Relaxed point defects in Pb3O4 (P42/mbc)

Each is one defect in a periodic cell, named by the atoms that it adds and removes. Nearby atoms may have rearranged, and its site needn't be the most stable one. Unless it was free, the lattice is the bulk crystal's, which may come from another functional.

One interstitial Li atom (LiO32Pb24, charge +1), relaxed in r2SCAN:
57
Lattice="0 8.9015 -6.6309 8.9015 0 -6.6309 -8.9015 0 -6.6309" pbc="T T T"
Pb 1.361 7.445 -16.652
O -3.219 8.096 -16.572
O -1.312 6.109 -15.024
Pb 0.045 4.433 -14.931
O 2.75 7.492 -14.894
Pb -4.527 8.888 -14.945
Pb 3.191 5.902 -13.379
O 5.244 7.689 -13.374
Pb 1.271 1.422 -13.345
O -0.833 3.2 -13.318
Pb -5.73 5.905 -13.281
O -3.653 7.688 -13.316
O 0.871 5.56 -13.213
Pb -1.325 7.443 -13.212
O -2.896 1.421 -11.676
O -1.634 5.854 -11.684
O 7.318 5.894 -11.679
Pb -0.053 4.375 -11.624
O 3.057 7.194 -11.559
O -5.968 7.336 -11.602
Pb 4.451 8.828 -11.646
O 1.428 2.745 -11.47
O 3.204 0.969 -10.008
Li 1.333 1.515 -9.968
Pb -5.902 3.089 -10.042
Pb 3.048 3.471 -10.02
O -1.245 3.584 -9.961
O -7.666 5.218 -10.014
O 1.237 5.196 -9.986
Pb 1.464 7.569 -10.036
O -3.323 8.078 -9.951
Pb -1.592 1.22 -9.914
O 7.694 3.607 -9.928
Pb -3.022 5.727 -9.932
Pb 5.982 5.762 -9.896
O 1.493 2.781 -8.482
O -3.116 1.612 -8.393
O 5.84 1.604 -8.358
O -1.44 6.019 -8.391
Pb 4.344 0.059 -8.337
O -7.282 2.964 -8.274
Pb -0.015 4.4 -8.322
O 2.821 7.399 -8.271
Pb 1.254 1.383 -6.657
O -0.869 3.19 -6.709
O 0.854 5.532 -6.651
Pb -1.33 7.425 -6.668
O -5.319 1.201 -6.635
O 3.564 1.184 -6.599
Pb -3.209 2.978 -6.629
Pb 5.732 2.98 -6.616
Pb -4.491 0.003 -4.989
O -2.888 1.447 -5.045
O 1.422 2.811 -4.972
Pb -0.051 4.37 -5.015
O 3.18 0.746 -3.384
Pb -1.517 1.263 -3.291
